Relaxed structures from a DFT study of AlCl3 adsorbed on AlN(10-10), with one OH on each top Al and one H on each top N

They can include metastable forms and reference structures, such as a clean host or a free molecule. Learned potentials proposed many of the starting structures, and made any amorphous part.

A slab (Al49Cl3H24N48O12), relaxed in r2SCAN+rVV10 with the first 66 atoms held:
136
Lattice="10.556 0 0 -4.6852 8.7729 0 0 0 34" pbc="T T F"
H 3.759 1.331 5
H 6.495 2.793 5.001
H -1.322 4.256 5
H 1.415 5.717 5.001
H 4.154 7.18 5
H -3.665 8.642 5.001
O 1.744 0.235 5.521
O 4.482 1.697 5.521
O 7.219 3.159 5.521
O -0.599 4.622 5.521
O 2.139 6.083 5.521
O 4.877 7.546 5.521
H 8.129 1.276 6.295
H 0.311 2.738 6.295
H 3.049 4.2 6.295
H 5.787 5.662 6.295
H -2.032 7.125 6.295
H 0.706 8.587 6.295
Al 1.382 0.71 7.15
N 8.305 0.917 7.241
Al 4.12 2.172 7.15
N 0.487 2.38 7.241
Al 6.857 3.634 7.15
N 3.225 3.842 7.241
Al -0.961 5.096 7.15
N 5.963 5.304 7.241
Al 1.777 6.558 7.15
N -1.856 6.766 7.241
Al 4.515 8.021 7.15
N 0.882 8.228 7.241
Al 6.636 0.75 8.088
N 3.014 0.944 8.072
Al -1.182 2.212 8.088
N 5.751 2.406 8.072
Al 1.556 3.675 8.088
N 8.489 3.868 8.072
Al 4.293 5.137 8.088
N 0.671 5.33 8.072
Al -3.525 6.599 8.088
N 3.409 6.792 8.072
Al -0.787 8.061 8.088
N -4.409 8.254 8.072
N 6.924 0.212 9.869
Al 2.738 1.462 9.861
N -0.894 1.675 9.868
Al 5.475 2.924 9.861
N 1.844 3.137 9.868
Al -2.343 4.386 9.861
N 4.582 4.599 9.869
Al 0.395 5.848 9.861
N -3.237 6.061 9.869
Al 3.133 7.31 9.861
N -0.499 7.523 9.869
Al -4.685 8.772 9.861
Al 5.278 0.001 10.768
N 1.645 0.212 10.762
Al 8.015 1.463 10.768
N 4.383 1.675 10.762
Al 0.197 2.925 10.768
N 7.121 3.137 10.762
Al 2.935 4.387 10.768
N -0.697 4.599 10.762
Al 5.673 5.849 10.768
N 2.041 6.061 10.762
Al -2.145 7.311 10.768
N 4.778 7.523 10.762
Al 1.367 0.729 12.553
N 8.293 0.942 12.556
Al 4.106 2.195 12.552
N 0.472 2.404 12.557
Al 6.845 3.657 12.555
N 3.21 3.868 12.555
Al -0.974 5.117 12.555
N 5.952 5.331 12.557
Al 1.763 6.578 12.552
N -1.868 6.791 12.559
Al 4.503 8.041 12.552
N 0.874 8.254 12.552
N 3.016 0.943 13.449
Al -0.772 8.044 13.445
Al 6.648 0.73 13.451
Al 9.382 2.194 13.457
N 5.754 2.402 13.456
Al 1.564 3.654 13.459
N -2.067 3.869 13.459
Al 4.304 5.117 13.453
N 0.674 5.33 13.456
Al -3.512 6.576 13.468
N 3.408 6.793 13.455
N 6.147 8.25 13.452
Al -0.009 0.016 15.232
N 6.92 0.211 15.247
Al 2.718 1.483 15.229
N 9.649 1.664 15.24
Al 5.465 2.95 15.237
N 1.835 3.133 15.243
Al -2.347 4.41 15.247
N 4.58 4.598 15.229
Al 0.385 5.86 15.241
Al 3.128 7.325 15.235
N -0.475 7.529 15.226
N -3.232 6.063 15.263
N 1.657 0.188 16.064
N 4.391 1.646 16.086
N 7.134 3.116 16.091
N -0.674 4.565 16.084
N 2.058 6.035 16.089
N 4.794 7.499 16.085
Al 0.588 8.766 16.121
Al 8.024 1.454 16.151
Al 0.202 2.886 16.176
Al 2.95 4.351 16.164
Al 5.676 5.818 16.179
Al -2.115 7.306 16.17
H 1.466 0.527 17.017
H 4.173 2.017 17.022
H 6.952 3.461 17.043
H -0.863 4.865 17.05
H 4.622 7.82 17.043
H 1.905 6.304 17.064
O 0.301 2.185 17.747
O -1.624 6.957 17.744
O 8.043 0.815 17.791
O 3.146 3.762 17.771
O 5.742 5.184 17.777
O 1.128 8.439 17.831
H 6.716 0.114 18.061
H 3.866 4.157 18.278
H 8.618 1.213 18.454
H 0.705 2.64 18.489
H 6.057 5.663 18.557
H 0.617 8.156 18.641
Al -1.788 6.508 19.377
Cl -1.571 4.361 19.477
Cl -3.702 7.103 20.15
Cl -0.146 7.5 20.404

A slab (Al49Cl3H24N48O12), relaxed in r2SCAN+rVV10 with the first 66 atoms held:
136
Lattice="10.556 0 0 -4.6852 8.7729 0 0 0 34" pbc="T T F"
H 3.759 1.331 5
H 6.495 2.793 5.001
H -1.322 4.256 5
H 1.415 5.717 5.001
H 4.154 7.18 5
H -3.665 8.642 5.001
O 1.744 0.235 5.521
O 4.482 1.697 5.521
O 7.219 3.159 5.521
O -0.599 4.622 5.521
O 2.139 6.083 5.521
O 4.877 7.546 5.521
H 8.129 1.276 6.295
H 0.311 2.738 6.295
H 3.049 4.2 6.295
H 5.787 5.662 6.295
H -2.032 7.125 6.295
H 0.706 8.587 6.295
Al 1.382 0.71 7.15
N 8.305 0.917 7.241
Al 4.12 2.172 7.15
N 0.487 2.38 7.241
Al 6.857 3.634 7.15
N 3.225 3.842 7.241
Al -0.961 5.096 7.15
N 5.963 5.304 7.241
Al 1.777 6.558 7.15
N -1.856 6.766 7.241
Al 4.515 8.021 7.15
N 0.882 8.228 7.241
Al 6.636 0.75 8.088
N 3.014 0.944 8.072
Al -1.182 2.212 8.088
N 5.751 2.406 8.072
Al 1.556 3.675 8.088
N 8.489 3.868 8.072
Al 4.293 5.137 8.088
N 0.671 5.33 8.072
Al -3.525 6.599 8.088
N 3.409 6.792 8.072
Al -0.787 8.061 8.088
N -4.409 8.254 8.072
N 6.924 0.212 9.869
Al 2.738 1.462 9.861
N -0.894 1.675 9.868
Al 5.475 2.924 9.861
N 1.844 3.137 9.868
Al -2.343 4.386 9.861
N 4.582 4.599 9.869
Al 0.395 5.848 9.861
N -3.237 6.061 9.869
Al 3.133 7.31 9.861
N -0.499 7.523 9.869
Al -4.685 8.772 9.861
Al 5.278 0.001 10.768
N 1.645 0.212 10.762
Al 8.015 1.463 10.768
N 4.383 1.675 10.762
Al 0.197 2.925 10.768
N 7.121 3.137 10.762
Al 2.935 4.387 10.768
N -0.697 4.599 10.762
Al 5.673 5.849 10.768
N 2.041 6.061 10.762
Al -2.145 7.311 10.768
N 4.778 7.523 10.762
Al 1.37 0.73 12.553
N 8.293 0.942 12.553
Al 4.106 2.193 12.553
N 0.475 2.404 12.553
Al 6.842 3.656 12.554
N 3.209 3.865 12.556
Al -0.973 5.12 12.554
N 5.947 5.33 12.56
Al 1.765 6.58 12.553
N -1.867 6.794 12.56
Al 4.502 8.04 12.553
N 0.873 8.255 12.556
Al -1.171 2.193 13.442
Al 6.65 0.732 13.455
N 3.014 0.944 13.454
N 5.752 2.403 13.455
Al 1.564 3.653 13.455
N -2.065 3.867 13.454
Al 4.298 5.114 13.46
N 0.674 5.329 13.456
Al -3.515 6.58 13.46
N 3.409 6.793 13.455
Al -0.77 8.045 13.46
N -4.409 8.255 13.455
Al -0.004 0.008 15.24
N 6.944 0.225 15.245
Al 2.722 1.476 15.238
N -0.893 1.672 15.227
Al 5.454 2.941 15.238
N 1.821 3.127 15.244
Al -2.359 4.417 15.233
N 4.559 4.583 15.242
Al 0.393 5.875 15.238
N -3.239 6.064 15.247
Al 3.13 7.331 15.239
N -0.475 7.532 15.243
N 1.662 0.18 16.08
Al 8.033 1.474 16.126
N 4.389 1.645 16.087
Al 0.178 2.917 16.125
N 7.128 3.122 16.08
N -0.689 4.586 16.081
N 2.062 6.039 16.088
N 4.797 7.491 16.08
Al 2.927 4.356 16.179
Al 5.673 5.81 16.167
Al -2.114 7.289 16.167
Al 0.622 8.762 16.179
H 4.19 1.978 17.038
H 6.947 3.466 17.034
H -0.875 4.927 17.034
H 1.895 6.388 17.039
H 1.566 0.437 17.075
H 4.64 7.714 17.076
O 8.466 1.12 17.814
O 0.237 2.361 17.813
O 2.88 3.676 17.773
O 5.81 5.157 17.753
O -1.656 6.809 17.754
O 1.212 8.422 17.772
H 7.771 0.577 18.236
H 1.077 2.641 18.23
H 3.399 4.027 18.501
H 5.84 5.71 18.54
H -2.128 7.102 18.54
H 0.631 8.185 18.5
Al -0.585 1.1 19.036
Cl 1.566 0.478 19.414
Cl 4.602 7.74 19.417
Cl -1.25 2.357 20.6

A slab (Al49Cl3H24N48O12), relaxed in r2SCAN+rVV10 with the first 66 atoms held:
136
Lattice="10.556 0 0 -4.6852 8.7729 0 0 0 34" pbc="T T F"
H 3.759 1.331 5
H 6.495 2.793 5.001
H -1.322 4.256 5
H 1.415 5.717 5.001
H 4.154 7.18 5
H -3.665 8.642 5.001
O 1.744 0.235 5.521
O 4.482 1.697 5.521
O 7.219 3.159 5.521
O -0.599 4.622 5.521
O 2.139 6.083 5.521
O 4.877 7.546 5.521
H 8.129 1.276 6.295
H 0.311 2.738 6.295
H 3.049 4.2 6.295
H 5.787 5.662 6.295
H -2.032 7.125 6.295
H 0.706 8.587 6.295
Al 1.382 0.71 7.15
N 8.305 0.917 7.241
Al 4.12 2.172 7.15
N 0.487 2.38 7.241
Al 6.857 3.634 7.15
N 3.225 3.842 7.241
Al -0.961 5.096 7.15
N 5.963 5.304 7.241
Al 1.777 6.558 7.15
N -1.856 6.766 7.241
Al 4.515 8.021 7.15
N 0.882 8.228 7.241
Al 6.636 0.75 8.088
N 3.014 0.944 8.072
Al -1.182 2.212 8.088
N 5.751 2.406 8.072
Al 1.556 3.675 8.088
N 8.489 3.868 8.072
Al 4.293 5.137 8.088
N 0.671 5.33 8.072
Al -3.525 6.599 8.088
N 3.409 6.792 8.072
Al -0.787 8.061 8.088
N -4.409 8.254 8.072
N 6.924 0.212 9.869
Al 2.738 1.462 9.861
N -0.894 1.675 9.868
Al 5.475 2.924 9.861
N 1.844 3.137 9.868
Al -2.343 4.386 9.861
N 4.582 4.599 9.869
Al 0.395 5.848 9.861
N -3.237 6.061 9.869
Al 3.133 7.31 9.861
N -0.499 7.523 9.869
Al -4.685 8.772 9.861
Al 5.278 0.001 10.768
N 1.645 0.212 10.762
Al 8.015 1.463 10.768
N 4.383 1.675 10.762
Al 0.197 2.925 10.768
N 7.121 3.137 10.762
Al 2.935 4.387 10.768
N -0.697 4.599 10.762
Al 5.673 5.849 10.768
N 2.041 6.061 10.762
Al -2.145 7.311 10.768
N 4.778 7.523 10.762
N 3.21 3.866 12.549
Al 1.366 0.729 12.553
N 8.297 0.945 12.555
Al 4.107 2.194 12.552
N 0.47 2.404 12.555
Al 6.845 3.657 12.555
Al -0.976 5.117 12.555
N 5.955 5.333 12.563
Al 1.763 6.58 12.551
N -1.873 6.79 12.563
Al 4.505 8.042 12.553
N 0.872 8.255 12.554
Al 6.652 0.733 13.45
N 3.015 0.942 13.449
N 5.755 2.403 13.45
Al 1.564 3.654 13.45
Al 4.299 5.117 13.446
N 3.409 6.794 13.448
Al -0.775 8.043 13.445
Al -1.173 2.196 13.462
N -2.069 3.875 13.466
N 0.671 5.33 13.452
Al -3.513 6.575 13.481
N -4.406 8.249 13.461
Al 10.54 0.024 15.24
N 6.932 0.214 15.235
Al 2.723 1.488 15.228
N 9.656 1.675 15.244
Al 5.467 2.952 15.23
N 1.836 3.134 15.227
N 4.571 4.593 15.214
Al 0.393 5.862 15.234
Al 3.128 7.329 15.23
N -0.491 7.525 15.229
Al -2.349 4.397 15.258
N -3.232 6.062 15.306
Al 5.301 -0.001 16.118
N 1.659 0.191 16.083
N 4.4 1.651 16.07
N 7.131 3.111 16.091
N -0.674 4.576 16.093
N 2.063 6.032 16.075
Al -2.119 7.323 16.149
N 4.792 7.502 16.08
Al 8.027 1.441 16.181
Al 0.213 2.892 16.167
Al 2.944 4.35 16.16
Al 5.639 5.815 16.175
H 1.45 0.55 17.025
H 4.188 2.002 17.013
H 6.945 3.441 17.048
H 1.884 6.352 17.032
H 4.59 7.847 17.028
H -0.845 4.822 17.075
O 0.704 8.123 17.739
O 8.159 0.817 17.783
O 0.391 2.271 17.764
O 3.077 3.724 17.765
O 5.616 5.127 17.752
O -1.568 7.055 17.835
H -0.627 7.478 17.942
H 3.798 4.106 18.281
H 8.792 1.214 18.39
H 1.025 2.677 18.364
H 5.855 5.617 18.546
H 1.215 8.502 18.46
Cl -2.152 4.42 19.364
Al -2.117 6.556 19.479
Cl 6.505 7.46 19.679
Cl -0.672 7.319 20.808

A slab (Al49Cl3H24N48O12), relaxed in r2SCAN+rVV10 with the first 66 atoms held:
136
Lattice="10.556 0 0 -4.6852 8.7729 0 0 0 34" pbc="T T F"
H 3.759 1.331 5
H 6.495 2.793 5.001
H -1.322 4.256 5
H 1.415 5.717 5.001
H 4.154 7.18 5
H -3.665 8.642 5.001
O 1.744 0.235 5.521
O 4.482 1.697 5.521
O 7.219 3.159 5.521
O -0.599 4.622 5.521
O 2.139 6.083 5.521
O 4.877 7.546 5.521
H 8.129 1.276 6.295
H 0.311 2.738 6.295
H 3.049 4.2 6.295
H 5.787 5.662 6.295
H -2.032 7.125 6.295
H 0.706 8.587 6.295
Al 1.382 0.71 7.15
N 8.305 0.917 7.241
Al 4.12 2.172 7.15
N 0.487 2.38 7.241
Al 6.857 3.634 7.15
N 3.225 3.842 7.241
Al -0.961 5.096 7.15
N 5.963 5.304 7.241
Al 1.777 6.558 7.15
N -1.856 6.766 7.241
Al 4.515 8.021 7.15
N 0.882 8.228 7.241
Al 6.636 0.75 8.088
N 3.014 0.944 8.072
Al -1.182 2.212 8.088
N 5.751 2.406 8.072
Al 1.556 3.675 8.088
N 8.489 3.868 8.072
Al 4.293 5.137 8.088
N 0.671 5.33 8.072
Al -3.525 6.599 8.088
N 3.409 6.792 8.072
Al -0.787 8.061 8.088
N -4.409 8.254 8.072
N 6.924 0.212 9.869
Al 2.738 1.462 9.861
N -0.894 1.675 9.868
Al 5.475 2.924 9.861
N 1.844 3.137 9.868
Al -2.343 4.386 9.861
N 4.582 4.599 9.869
Al 0.395 5.848 9.861
N -3.237 6.061 9.869
Al 3.133 7.31 9.861
N -0.499 7.523 9.869
Al -4.685 8.772 9.861
Al 5.278 0.001 10.768
N 1.645 0.212 10.762
Al 8.015 1.463 10.768
N 4.383 1.675 10.762
Al 0.197 2.925 10.768
N 7.121 3.137 10.762
Al 2.935 4.387 10.768
N -0.697 4.599 10.762
Al 5.673 5.849 10.768
N 2.041 6.061 10.762
Al -2.145 7.311 10.768
N 4.778 7.523 10.762
Al 1.367 0.73 12.553
N 8.293 0.943 12.556
Al 4.106 2.196 12.552
N 0.472 2.405 12.557
Al 6.845 3.657 12.555
N 3.211 3.868 12.556
Al -0.973 5.117 12.555
N 5.952 5.332 12.557
Al 1.763 6.579 12.553
N -1.868 6.792 12.559
Al 4.503 8.042 12.552
N 0.874 8.255 12.552
N 3.016 0.944 13.449
Al -0.772 8.045 13.445
Al 6.648 0.731 13.451
Al 9.382 2.195 13.457
N 5.754 2.403 13.456
Al 1.564 3.655 13.459
N -2.067 3.87 13.459
Al 4.304 5.118 13.453
N 0.673 5.331 13.457
Al -3.512 6.578 13.468
N 3.408 6.794 13.455
N 6.147 8.251 13.452
Al -0.009 0.018 15.233
N 6.921 0.213 15.247
Al 2.717 1.485 15.229
N 9.65 1.666 15.24
Al 5.465 2.951 15.236
N 1.835 3.135 15.244
Al -2.347 4.412 15.247
N 4.58 4.6 15.229
Al 0.385 5.862 15.242
Al 3.128 7.327 15.235
N -0.474 7.532 15.226
N -3.232 6.066 15.264
N 1.657 0.191 16.064
N 4.391 1.648 16.086
N 7.134 3.119 16.09
N -0.674 4.567 16.085
N 2.058 6.037 16.09
N 4.794 7.501 16.085
Al 0.588 8.769 16.121
Al 8.024 1.456 16.151
Al 0.201 2.889 16.176
Al 2.951 4.353 16.164
Al 5.677 5.82 16.179
Al -2.114 7.309 16.17
H 1.466 0.528 17.018
H 4.174 2.02 17.021
H 6.951 3.464 17.043
H 4.622 7.821 17.044
H -0.863 4.87 17.05
H 1.905 6.307 17.064
O 0.294 2.191 17.749
O -1.62 6.964 17.744
O 8.044 0.818 17.791
O 3.148 3.764 17.772
O 5.747 5.185 17.777
O 1.129 8.445 17.832
H 6.717 0.12 18.061
H 3.87 4.158 18.277
H 8.622 1.216 18.453
H 0.699 2.646 18.492
H 6.059 5.666 18.555
H 0.614 8.174 18.644
Al -1.789 6.532 19.38
Cl -1.561 4.389 19.504
Cl -3.711 7.13 20.135
Cl -0.161 7.546 20.408

A slab (Al48H24N48O12), relaxed in r2SCAN+rVV10 with the first 66 atoms held:
132
Lattice="10.556 0 0 -4.6852 8.7729 0 0 0 30" pbc="T T F"
H 3.759 1.331 5
H 6.495 2.793 5.001
H -1.322 4.256 5
H 1.415 5.717 5.001
H 4.154 7.18 5
H -3.665 8.642 5.001
O 1.744 0.235 5.521
O 4.482 1.697 5.521
O 7.219 3.159 5.521
O -0.599 4.622 5.521
O 2.139 6.083 5.521
O 4.877 7.546 5.521
H 8.129 1.276 6.295
H 0.311 2.738 6.295
H 3.049 4.2 6.295
H 5.787 5.662 6.295
H -2.032 7.125 6.295
H 0.706 8.587 6.295
Al 1.382 0.71 7.15
N 8.305 0.917 7.241
Al 4.12 2.172 7.15
N 0.487 2.38 7.241
Al 6.857 3.634 7.15
N 3.225 3.842 7.241
Al -0.961 5.096 7.15
N 5.963 5.304 7.241
Al 1.777 6.558 7.15
N -1.856 6.766 7.241
Al 4.515 8.021 7.15
N 0.882 8.228 7.241
Al 6.636 0.75 8.088
N 3.014 0.944 8.072
Al -1.182 2.212 8.088
N 5.751 2.406 8.072
Al 1.556 3.675 8.088
N 8.489 3.868 8.072
Al 4.293 5.137 8.088
N 0.671 5.33 8.072
Al -3.525 6.599 8.088
N 3.409 6.792 8.072
Al -0.787 8.061 8.088
N -4.409 8.254 8.072
N 6.924 0.212 9.869
Al 2.738 1.462 9.861
N -0.894 1.675 9.868
Al 5.475 2.924 9.861
N 1.844 3.137 9.868
Al -2.343 4.386 9.861
N 4.582 4.599 9.869
Al 0.395 5.848 9.861
N -3.237 6.061 9.869
Al 3.133 7.31 9.861
N -0.499 7.523 9.869
Al -4.685 8.772 9.861
Al 5.278 0.001 10.768
N 1.645 0.212 10.762
Al 8.015 1.463 10.768
N 4.383 1.675 10.762
Al 0.197 2.925 10.768
N 7.121 3.137 10.762
Al 2.935 4.387 10.768
N -0.697 4.599 10.762
Al 5.673 5.849 10.768
N 2.041 6.061 10.762
Al -2.145 7.311 10.768
N 4.778 7.523 10.762
Al 1.368 0.731 12.552
N 8.293 0.944 12.557
Al 4.106 2.194 12.552
N 0.475 2.406 12.557
Al 6.844 3.656 12.552
N 3.212 3.868 12.557
Al -0.974 5.118 12.552
N 5.95 5.33 12.557
Al 1.763 6.58 12.552
N -1.868 6.792 12.557
Al 4.501 8.042 12.552
N 0.87 8.255 12.557
Al 6.647 0.731 13.458
N 3.014 0.943 13.452
Al -1.171 2.193 13.458
N 5.752 2.405 13.452
Al 1.567 3.655 13.458
N -2.066 3.868 13.452
Al 4.304 5.118 13.458
N 0.672 5.33 13.452
Al -3.514 6.58 13.458
N 3.41 6.792 13.452
Al -0.776 8.042 13.458
N -4.409 8.254 13.452
Al -0.011 0.02 15.231
N 6.924 0.213 15.246
Al 2.727 1.482 15.231
N -0.894 1.675 15.246
Al 5.465 2.945 15.231
N 1.843 3.138 15.246
Al -2.353 4.407 15.231
N 4.581 4.6 15.246
Al 0.384 5.869 15.231
N -3.237 6.062 15.246
Al 3.122 7.331 15.231
N -0.499 7.524 15.246
N 1.66 0.188 16.078
N 4.398 1.65 16.078
N 7.135 3.112 16.078
N -0.683 4.574 16.078
N 2.055 6.037 16.078
N 4.793 7.498 16.078
Al 8.025 1.44 16.168
Al 0.207 2.902 16.168
Al 2.945 4.364 16.168
Al 5.683 5.826 16.168
Al -2.136 7.289 16.168
Al 0.603 8.751 16.167
H 1.46 0.534 17.024
H 4.198 1.995 17.024
H 6.935 3.458 17.024
H -0.882 4.919 17.024
H 1.855 6.383 17.024
H 4.593 7.843 17.024
O 8.217 0.876 17.797
O 0.401 2.338 17.797
O 3.137 3.8 17.797
O 5.875 5.262 17.797
O -1.943 6.724 17.797
O 0.797 8.187 17.797
H 8.923 1.274 18.318
H 1.109 2.736 18.316
H 3.843 4.198 18.318
H 6.582 5.66 18.317
H -1.237 7.122 18.319
H 1.505 8.585 18.315
